Cs2ZnGeTe4 (I-42m)

This crystal was modelled from Cs2ZnSnTe4 (I-42m; itself a constructed crystal) by replacing Sn by Ge.

Method
Our DFT code relaxed the cell in HSE06, with our DFT code's soft PAW datasets, plane waves to 420 eV, Gaussian smearing of 0.02 eV, and energies, forces and stresses corrected to twice the k-points along each axis by r2SCAN's change. That geometry also served for G0W0@PBE (VASP). A copy was also relaxed with r2SCAN (our DFT code).

Computing times, on virtual CPUs of a shared AMD EPYC server
Method | k-points | One run
HSE06 (our DFT code) | 3×3×3 | 71 s on 2 CPUs
r2SCAN (our DFT code) | 5×5×5 | 79 s on 1 CPU
r2SCAN+SOC (our DFT code) | 5×5×5 | 71 s on 2 CPUs
HLE17 (VASP) | 5×5×5 | not given
DD-r2SCANH (VASP) | 3×3×3 | not given
G0W0@PBE (VASP) | 2×2×2 | not given
evGW0@PBEsol (VASP) | 2×2×2 | not given
One run is the wall time to compute the 8-atom cell from scratch, at fixed geometry with those k-points, plus any analysis of its bands, orbitals and charges, which differs between methods. One run of DD-r2SCANH (VASP) leaves out the run for its permittivity. Semilocal runs correct the energies, forces and stresses of HSE06 (our DFT code) for a coarse k-mesh, and a single run's time leaves them out.

The G0W0@PBE gap is rough, as its basis and k-mesh aren't fully converged. Spin-orbit coupling is left out of the properties listed below, though the crystal holds Te.

Properties
Property | Method and value
Band gap (eV) | HSE06 gives 1.53, G0W0@PBE gives 1.82, r2SCAN gives 1.00
Formation energy (eV/atom) | HSE06 gives −0.709, r2SCAN gives −0.739
Volume per atom (Å³) | HSE06 gives 38.34, r2SCAN gives 37.90
Harmonic-mean electron mass (m_e) | r2SCAN gives 0.456
Harmonic-mean hole mass (m_e) | r2SCAN gives 0.56
Highest TO phonon at Γ (cm⁻¹) | HSE06 gives 239, r2SCAN gives 230

In HSE06 the gap is indirect. The self-consistent evGW0@PBEsol in the program VASP gives a band gap of 1.93 eV. HLE17 in the program VASP disagrees on the harmonic-mean electron mass, giving 0.634 m_e. Local-orbital vdW-DF-C09 in the program SIESTA disagrees on the band gap, giving 0.35 eV.

Stability
At 0 K, HSE06 finds no imaginary vibration at the zone centre.

Structure
Tetragonal, I-42m (No. 121), with a = 9.204 Å, c = 7.240 Å
Zn 2a (0, 0, 0)
Ge 2b (0, 0, 1/2)
Te 8i (0.350, 0.350, 0.238)
Cs 4c (0, 1/2, 0)

Zn has 4 Te at 2.73 Å; Ge has 4 Te at 2.61 Å.